Relaxed surfaces of K4Ge19In4 (P-43n)

Miller indices refer to the conventional cell with roughly a = 11.0 Å. A slab's termination, or an adsorbate's site, needn't be the most stable one. Unless it was free, the lattice is the bulk crystal's, which may come from another functional.

A (210) slab (114 Ge, 24 In and 24 K atoms), relaxed in r2SCAN with the first 66 atoms held:
162
Lattice="11.0205 0 0 0 24.6425 0 0 0 30.0935" pbc="T T F"
Ge 5.451 19.675 12.031
Ge 3.531 21.293 12.015
In 7.555 21.264 12.103
Ge 6.78 23.767 12.404
Ge 4.24 23.661 12.456
Ge 1.979 7.584 12.709
In 8.975 7.672 12.738
Ge 3.433 5.55 12.933
Ge 7.587 5.444 12.986
K 5.51 2.464 13.055
Ge 0 14.786 13.055
Ge 10.961 19.315 13.113
Ge 1.27 1.831 13.306
Ge 9.75 1.884 13.412
In 3.465 9.577 13.373
Ge 7.49 9.666 13.402
Ge 2.077 13.431 13.666
Ge 8.944 13.484 13.772
Ge 5.569 15.96 13.888
In 2.045 20.629 14.008
Ge 9.041 20.599 14.096
Ge 0.059 17.042 14.249
Ge 2.755 0 14.288
Ge 8.265 0 14.288
Ge 5.51 6.161 14.288
Ge 0.059 7.6 14.326
K 5.51 12.321 14.288
Ge 5.51 18.482 14.288
Ge 9.041 4.043 14.479
In 2.045 4.014 14.567
Ge 5.569 8.682 14.687
Ge 8.944 11.159 14.803
Ge 2.077 11.212 14.909
Ge 7.49 14.977 15.173
In 3.465 15.065 15.202
Ge 9.75 22.759 15.163
Ge 1.27 22.812 15.269
Ge 10.961 5.328 15.462
Ge 0 9.857 15.52
K 5.51 22.178 15.52
Ge 3.433 19.093 15.642
Ge 7.587 19.199 15.589
In 8.975 16.97 15.837
Ge 1.979 17.058 15.867
Ge 4.24 0.982 16.119
Ge 6.78 0.876 16.171
In 7.555 3.379 16.472
Ge 5.451 4.967 16.544
Ge 3.531 3.35 16.56
K 0 1.232 16.752
K 2.755 7.393 16.752
K 8.265 7.393 16.752
K 0 13.553 16.752
K 0 19.714 16.752
Ge 3.531 11.436 16.943
Ge 5.451 9.818 16.959
In 7.555 11.407 17.031
Ge 6.78 13.91 17.332
Ge 4.24 13.804 17.385
Ge 1.979 22.37 17.637
In 8.975 22.458 17.666
Ge 7.587 20.229 17.914
Ge 3.433 20.335 17.861
Ge 0 4.929 17.984
Ge 10.961 9.458 18.041
K 5.51 17.25 17.984
Ge 1.841 17.489 7.547
Ge 7.361 15.141 7.827
Ge 10.805 4.337 7.87
In 8.607 17.476 8.084
Ge 7.432 19.854 8.187
K 5.368 12.474 8.298
Ge 1.106 11.62 8.42
K 5.409 22.461 8.41
Ge 10.966 24.558 8.537
Ge 5.664 1.268 8.648
Ge 3.294 15.889 8.576
In 3.389 19.236 8.706
In 1.8 5.668 8.994
Ge 9.755 11.727 9.029
Ge 1.911 23.338 9.113
Ge 9.267 5.701 9.229
Ge 0.047 2.294 9.321
Ge 8.264 9.812 9.258
Ge 0.007 17.447 9.324
Ge 9.061 23.32 9.298
Ge 8.991 14.047 9.431
In 1.969 13.843 9.518
Ge 5.624 16.168 9.456
Ge 5.795 18.683 9.736
Ge 5.57 3.418 9.833
Ge 2.33 10.095 9.789
Ge 8.958 20.919 9.882
Ge 2.014 21.116 10.053
Ge 7.334 0.183 10.211
In 3.675 0.378 10.224
Ge 9.757 7.964 10.195
Ge 1.267 7.972 10.33
Ge 10.945 15.184 10.515
K 5.526 7.452 10.575
Ge 0.012 19.653 10.59
Ge 3.463 4.316 10.734
Ge 7.614 4.465 10.691
In 8.961 2.13 10.888
Ge 1.987 2.268 10.922
Ge 6.845 10.731 11.213
Ge 4.269 10.876 11.205
In 7.571 13.275 11.506
Ge 3.504 13.251 11.583
Ge 5.446 14.867 11.627
K 8.267 17.244 11.939
K 0.018 4.867 11.951
K 2.725 17.203 11.971
K 10.939 10.959 12.086
K 0.056 23.303 12.091
Ge 1.26 16.682 18.248
Ge 9.741 16.65 18.341
In 3.455 24.381 18.311
Ge 7.451 24.445 18.315
Ge 2.094 3.574 18.626
Ge 8.947 3.615 18.711
Ge 5.606 6.014 18.876
K 5.574 2.482 19.006
In 1.978 10.901 18.974
Ge 9.004 10.651 19.08
Ge 0.027 7.192 19.202
Ge 5.663 8.539 19.177
Ge 2.752 14.847 19.219
Ge 5.517 20.903 19.216
Ge 8.193 14.808 19.266
Ge 0.057 22.368 19.251
Ge 9.069 18.831 19.453
In 1.887 18.921 19.572
Ge 5.557 23.441 19.608
Ge 8.99 1.238 19.688
Ge 9.827 12.926 19.672
Ge 1.992 1.321 19.86
Ge 3.338 8.916 20.008
Ge 7.516 4.999 20.239
Ge 1.16 13.088 20.238
In 3.507 5.092 20.293
K 5.313 12.28 20.402
In 8.684 7.312 20.509
Ge 10.981 24.593 20.632
Ge 10.834 20.224 20.665
Ge 1.968 7.156 20.794
Ge 7.414 9.624 20.762
Ge 4.42 15.837 20.9
Ge 3.975 18.168 21.001
In 7.151 17.961 21.214
Ge 6.857 15.28 21.428
K 0.071 16.336 21.493
Ge 3.807 1.373 21.627
K 10.908 3.637 21.583
Ge 5.475 19.996 21.648
K 2.63 22.124 21.583
K 8.226 22.197 21.553
K 0.005 9.994 21.794
In 7.221 1.417 21.867
Ge 4.644 3.562 22.125
Ge 5.365 24.096 22.051
Ge 7.031 4.003 22.551

A (310) slab (114 Ge, 24 In and 24 K atoms), relaxed in r2SCAN with the first 63 atoms held:
162
Lattice="11.0205 0 0 0 34.8498 0 0 0 27.0602" pbc="T T F"
Ge 0.059 16.231 11.507
Ge 2.077 22.096 11.678
Ge 8.944 22.134 11.791
Ge 4.24 32.394 11.927
Ge 6.78 32.507 11.89
Ge 5.569 17.251 12.017
Ge 10.961 27.999 11.962
K 0 3.485 12.136
K 5.51 20.91 12.136
Ge 4.24 9.425 12.345
Ge 10.961 13.821 12.31
Ge 5.569 24.569 12.256
Ge 6.78 9.313 12.383
Ge 8.944 19.686 12.482
Ge 2.077 19.724 12.594
Ge 0.059 25.589 12.766
K 5.51 0.871 13.007
K 0 9.584 13.007
In 7.555 11.748 13.034
Ge 0 18.296 13.007
Ge 5.51 27.009 13.007
In 2.045 29.173 13.034
Ge 3.531 11.707 13.117
Ge 9.041 29.132 13.117
Ge 1.27 0.209 13.166
Ge 9.75 0.246 13.278
Ge 3.433 3.943 13.323
Ge 5.451 13.311 13.33
Ge 7.587 3.83 13.36
Ge 1.979 5.989 13.388
In 8.975 6.072 13.43
Ge 7.49 23.414 13.388
In 3.465 23.497 13.43
K 2.755 15.682 13.879
K 8.265 15.682 13.879
Ge 2.755 33.107 13.879
Ge 8.265 33.107 13.879
In 3.465 7.868 14.328
In 8.975 25.293 14.328
Ge 7.49 7.951 14.369
Ge 5.451 18.054 14.427
Ge 1.979 25.376 14.369
Ge 3.433 27.422 14.435
Ge 7.587 27.534 14.397
Ge 9.75 31.118 14.479
Ge 9.041 2.233 14.64
Ge 3.531 19.658 14.64
Ge 1.27 31.156 14.592
In 2.045 2.191 14.723
Ge 5.51 4.356 14.75
Ge 0 13.069 14.75
In 7.555 19.616 14.723
K 0 21.781 14.75
K 5.51 30.494 14.75
Ge 0.059 5.776 14.992
Ge 2.077 11.641 15.163
Ge 8.944 11.679 15.276
Ge 10.961 17.544 15.447
Ge 4.24 21.939 15.412
Ge 6.78 22.052 15.375
Ge 5.569 6.796 15.502
K 5.51 10.455 15.621
K 0 27.88 15.621
Ge 10.812 3.466 8.107
Ge 2.17 32.447 8.124
K 5.565 31.254 8.28
Ge 0.152 33.76 8.4
Ge 5.635 0.265 8.453
K 0.034 13.722 8.5
Ge 9.075 32.623 8.579
Ge 6.976 19.797 8.708
Ge 4.536 20.114 9.021
Ge 0.09 1.245 9.293
Ge 9.137 30.363 9.33
In 1.801 4.631 9.44
Ge 1.968 30.479 9.516
Ge 9.218 4.632 9.618
K 5.422 11.279 9.631
Ge 7.44 14.012 9.585
In 7.219 22.323 9.61
Ge 0.074 28.98 9.605
Ge 3.596 14.337 9.697
K 10.958 20.116 9.665
Ge 5.333 24.274 9.716
Ge 1.102 10.615 9.815
Ge 3.803 22.263 9.833
Ge 7.329 33.889 9.84
In 3.61 34.003 9.835
Ge 5.574 2.221 9.941
In 8.697 16.258 10.135
Ge 9.742 10.566 10.231
K 2.537 26.147 10.237
Ge 8.183 8.664 10.281
Ge 2.234 16.181 10.374
K 8.253 26.152 10.459
Ge 2.481 8.796 10.593
In 8.964 0.868 10.808
In 3.502 18.412 10.753
Ge 7.474 18.488 10.833
Ge 5.336 28.213 10.766
Ge 2.015 0.976 10.882
Ge 7.609 3.195 10.941
Ge 9.73 6.717 10.939
Ge 3.477 3.037 10.972
Ge 1.258 6.725 11.088
Ge 9.006 12.777 11.112
Ge 11.006 23.542 11.07
In 2.093 12.707 11.171
Ge 5.586 14.812 11.244
In 7.317 29.931 11.248
Ge 3.718 30.063 11.202
K 5.511 6.158 11.27
K 0.008 32.289 11.559
Ge 5.566 14.011 15.768
Ge 10.922 3.369 15.918
Ge 9.015 9.179 15.931
Ge 6.758 33.527 15.944
Ge 4.226 33.8 15.862
Ge 2.003 9.223 16.082
Ge 3.942 1.337 16.244
Ge 0.021 15.143 16.257
In 7.257 1.296 16.384
Ge 5.601 16.491 16.448
K 5.52 25.173 16.357
K 0.117 34.176 16.356
In 2.072 18.638 16.635
Ge 11.002 7.771 16.685
Ge 9.015 18.583 16.656
Ge 1.287 24.702 16.683
Ge 9.785 24.668 16.803
Ge 7.679 28.115 16.841
Ge 3.615 28.416 16.761
Ge 1.956 30.327 16.889
In 9.068 30.454 16.948
Ge 5.425 3.065 17.032
Ge 7.506 12.847 16.964
In 3.478 12.913 17.049
Ge 2.409 22.553 17.055
K 8.279 5.247 17.168
K 2.589 5.194 17.276
Ge 2.229 15.177 17.321
Ge 9.73 20.791 17.539
Ge 8.21 22.716 17.471
In 8.686 15.139 17.652
Ge 7.151 31.938 17.792
Ge 3.778 9.061 17.902
Ge 1.107 20.752 17.925
Ge 5.707 29.166 17.921
In 3.773 32.017 17.889
Ge 5.335 7.054 18.026
Ge 3.632 16.974 17.979
In 7.261 8.959 18.083
K 10.936 11.331 18.123
Ge 7.389 17.36 18.126
K 5.351 20.069 18.2
Ge 9.18 26.629 18.237
In 1.982 26.776 18.351
Ge 0.099 29.642 18.366
Ge 4.508 11.191 18.752
Ge 6.963 11.466 19.005
Ge 5.641 31.081 19.556
Ge 10.925 27.681 19.809

A (310) slab (114 Ge, 24 In and 24 K atoms), relaxed in r2SCAN with the first 63 atoms held:
162
Lattice="11.0205 0 0 0 34.8498 0 0 0 27.0602" pbc="T T F"
Ge 0.059 16.231 11.507
Ge 2.077 22.096 11.678
Ge 8.944 22.134 11.791
Ge 4.24 32.394 11.927
Ge 6.78 32.507 11.89
Ge 5.569 17.251 12.017
Ge 10.961 27.999 11.962
K 0 3.485 12.136
K 5.51 20.91 12.136
Ge 4.24 9.425 12.345
Ge 10.961 13.821 12.31
Ge 5.569 24.569 12.256
Ge 6.78 9.313 12.383
Ge 8.944 19.686 12.482
Ge 2.077 19.724 12.594
Ge 0.059 25.589 12.766
K 5.51 0.871 13.007
K 0 9.584 13.007
In 7.555 11.748 13.034
Ge 0 18.296 13.007
Ge 5.51 27.009 13.007
In 2.045 29.173 13.034
Ge 3.531 11.707 13.117
Ge 9.041 29.132 13.117
Ge 1.27 0.209 13.166
Ge 9.75 0.246 13.278
Ge 3.433 3.943 13.323
Ge 5.451 13.311 13.33
Ge 7.587 3.83 13.36
Ge 1.979 5.989 13.388
In 8.975 6.072 13.43
Ge 7.49 23.414 13.388
In 3.465 23.497 13.43
K 2.755 15.682 13.879
K 8.265 15.682 13.879
Ge 2.755 33.107 13.879
Ge 8.265 33.107 13.879
In 3.465 7.868 14.328
In 8.975 25.293 14.328
Ge 7.49 7.951 14.369
Ge 5.451 18.054 14.427
Ge 1.979 25.376 14.369
Ge 3.433 27.422 14.435
Ge 7.587 27.534 14.397
Ge 9.75 31.118 14.479
Ge 9.041 2.233 14.64
Ge 3.531 19.658 14.64
Ge 1.27 31.156 14.592
In 2.045 2.191 14.723
Ge 5.51 4.356 14.75
Ge 0 13.069 14.75
In 7.555 19.616 14.723
K 0 21.781 14.75
K 5.51 30.494 14.75
Ge 0.059 5.776 14.992
Ge 2.077 11.641 15.163
Ge 8.944 11.679 15.276
Ge 10.961 17.544 15.447
Ge 4.24 21.939 15.412
Ge 6.78 22.052 15.375
Ge 5.569 6.796 15.502
K 5.51 10.455 15.621
K 0 27.88 15.621
Ge 10.803 3.471 8.103
Ge 2.15 32.452 8.15
K 5.557 31.284 8.3
Ge 0.137 33.765 8.411
Ge 5.63 0.24 8.508
K 0.038 13.73 8.489
Ge 9.053 32.615 8.529
Ge 6.992 19.742 8.637
Ge 4.577 20.136 9.062
Ge 0.091 1.254 9.292
In 1.803 4.642 9.416
Ge 9.155 30.381 9.363
Ge 1.956 30.475 9.529
Ge 9.209 4.637 9.613
K 5.42 11.288 9.631
Ge 7.438 14.01 9.584
In 7.232 22.259 9.576
Ge 0.072 28.961 9.597
Ge 1.122 10.633 9.743
Ge 3.596 14.338 9.69
K 10.938 20.126 9.655
Ge 5.368 24.24 9.721
Ge 3.781 22.279 9.811
Ge 7.363 33.893 9.864
In 3.582 33.997 9.859
Ge 5.571 2.203 9.96
In 8.692 16.258 10.146
Ge 9.761 10.571 10.231
K 2.562 26.122 10.246
Ge 8.217 8.677 10.313
Ge 2.234 16.182 10.375
K 8.254 26.15 10.458
Ge 2.435 8.827 10.642
In 3.504 18.415 10.75
In 8.981 0.876 10.811
Ge 7.47 18.494 10.824
Ge 5.338 28.223 10.768
Ge 2.01 0.991 10.885
Ge 7.613 3.191 10.944
Ge 9.735 6.711 10.939
Ge 3.469 3.053 10.959
Ge 1.266 6.724 11.084
Ge 9.007 12.775 11.107
Ge 11.005 23.536 11.086
In 2.09 12.704 11.166
Ge 5.583 14.812 11.244
Ge 3.716 30.067 11.207
K 5.523 6.147 11.296
In 7.323 29.938 11.254
K 11.017 32.303 11.559
Ge 5.575 14.014 15.77
Ge 10.922 3.373 15.922
Ge 8.992 9.191 15.945
Ge 6.76 33.524 15.945
Ge 4.232 33.809 15.862
Ge 1.998 9.224 16.083
Ge 3.946 1.347 16.247
Ge 0.033 15.144 16.254
K 5.525 25.188 16.331
In 7.26 1.298 16.391
K 0.118 34.186 16.354
Ge 5.604 16.494 16.451
In 2.068 18.647 16.647
Ge 10.99 7.778 16.676
Ge 9.017 18.587 16.664
Ge 1.295 24.683 16.68
Ge 9.792 24.678 16.802
Ge 7.663 28.13 16.836
Ge 3.603 28.412 16.761
Ge 1.959 30.333 16.89
Ge 5.431 3.073 17.039
In 3.484 12.913 17.047
Ge 7.509 12.851 16.969
Ge 2.373 22.515 17.031
In 9.077 30.452 16.952
K 8.283 5.278 17.181
K 2.598 5.216 17.28
Ge 2.241 15.186 17.319
Ge 8.252 22.704 17.436
Ge 9.761 20.793 17.537
In 8.696 15.144 17.644
Ge 7.122 31.902 17.773
Ge 3.752 9.048 17.919
Ge 5.682 29.159 17.924
In 3.778 32.026 17.89
Ge 5.351 7.085 18.024
Ge 3.639 16.982 17.992
Ge 1.131 20.731 18.035
In 7.246 9.031 18.129
K 10.914 11.29 18.135
Ge 7.392 17.361 18.133
K 5.36 20.066 18.201
Ge 9.172 26.644 18.239
In 1.988 26.758 18.355
Ge 0.11 29.651 18.374
Ge 4.553 11.174 18.708
Ge 6.984 11.531 19.083
Ge 5.634 31.079 19.567
Ge 10.928 27.677 19.799

A (100) slab (76 Ge, 16 In and 16 K atoms), relaxed in r2SCAN:
108
Lattice="11.0205 0 0 0 22.041 0 0 0 26.6989" pbc="T T F"
K 0.023 21.674 7.576
K 5.661 14.019 7.708
Ge 2.829 16.488 7.74
Ge 8.131 16.598 7.763
K 5.397 19.068 7.871
Ge 1.168 18.33 8.068
Ge 9.803 14.854 8.277
Ge 1.148 14.78 8.364
Ge 9.86 18.227 8.481
Ge 3.665 11.508 8.837
Ge 7.454 21.648 8.772
Ge 7.333 11.122 8.965
Ge 3.611 21.892 8.987
Ge 6.907 5.503 9.689
In 2.312 9.505 9.838
Ge 1.896 12.973 9.842
In 8.742 1.61 9.884
In 8.953 13.003 9.924
In 2.047 19.954 9.949
Ge 9.035 20.078 9.92
Ge 6.765 16.421 9.992
Ge 4.203 16.578 9.97
Ge 2.188 1.418 10.087
Ge 4.529 5.583 10.072
Ge 8.804 9.687 10.183
K 10.932 5.621 10.512
Ge 5.614 21.996 10.586
Ge 5.415 11.11 10.693
In 3.437 3.455 11.064
K 0.065 16.529 11.091
Ge 0.042 1.181 11.247
Ge 7.518 3.575 11.166
Ge 3.49 7.505 11.166
In 7.514 7.618 11.153
Ge 11.018 9.831 11.235
Ge 0.063 12.349 11.41
In 3.405 14.483 11.43
In 7.56 18.534 11.43
Ge 10.945 20.707 11.396
Ge 7.453 14.506 11.513
Ge 3.573 18.49 11.505
Ge 5.585 2.129 11.933
Ge 5.384 8.949 12.01
Ge 5.476 19.988 12.178
Ge 5.514 13.105 12.253
Ge 8.962 4.253 13.1
Ge 2.082 6.772 13.107
Ge 0.016 2.806 13.207
Ge 2.128 4.219 13.241
Ge 0.012 8.24 13.213
K 2.868 0.026 13.301
K 8.19 0.013 13.328
K 5.537 5.494 13.265
Ge 8.918 6.809 13.256
K 2.83 11.034 13.371
K 8.153 11.047 13.398
K 5.483 16.514 13.434
Ge 2.102 17.83 13.443
Ge 11.005 13.826 13.492
Ge 8.893 15.239 13.458
Ge 11.009 19.261 13.486
Ge 2.058 15.274 13.599
Ge 8.939 17.793 13.592
Ge 5.506 2.084 14.446
Ge 5.544 8.967 14.521
Ge 5.636 19.97 14.689
Ge 5.435 13.15 14.766
Ge 3.568 3.486 15.186
Ge 7.448 7.469 15.194
Ge 10.958 1.329 15.289
In 7.616 3.462 15.269
In 3.46 7.513 15.269
Ge 0.075 9.687 15.302
Ge 10.978 12.201 15.452
Ge 3.502 14.596 15.532
Ge 7.531 18.526 15.533
In 3.507 18.638 15.546
Ge 0.002 20.852 15.464
K 10.956 5.508 15.608
In 7.584 14.475 15.635
Ge 5.605 0.089 16.006
Ge 5.406 10.975 16.113
K 0.088 16.642 16.187
Ge 2.217 20.708 16.516
Ge 8.833 12.439 16.612
Ge 6.491 16.603 16.627
Ge 4.256 5.4 16.707
Ge 6.817 5.558 16.729
In 2.067 1.982 16.775
In 8.973 8.933 16.75
Ge 1.985 9.057 16.779
In 2.278 12.631 16.815
Ge 9.124 1.952 16.857
In 8.709 20.525 16.861
Ge 4.114 16.524 17.01
Ge 3.688 0.102 17.734
Ge 7.41 10.872 17.712
Ge 7.356 0.487 17.862
Ge 3.566 10.627 17.927
Ge 1.161 7.207 18.218
Ge 9.872 3.76 18.335
Ge 1.217 3.834 18.422
Ge 9.852 7.31 18.631
K 5.623 8.047 18.828
Ge 2.89 5.578 18.936
K 5.36 2.998 18.991
Ge 8.192 5.467 18.959
K 10.998 10.654 19.123
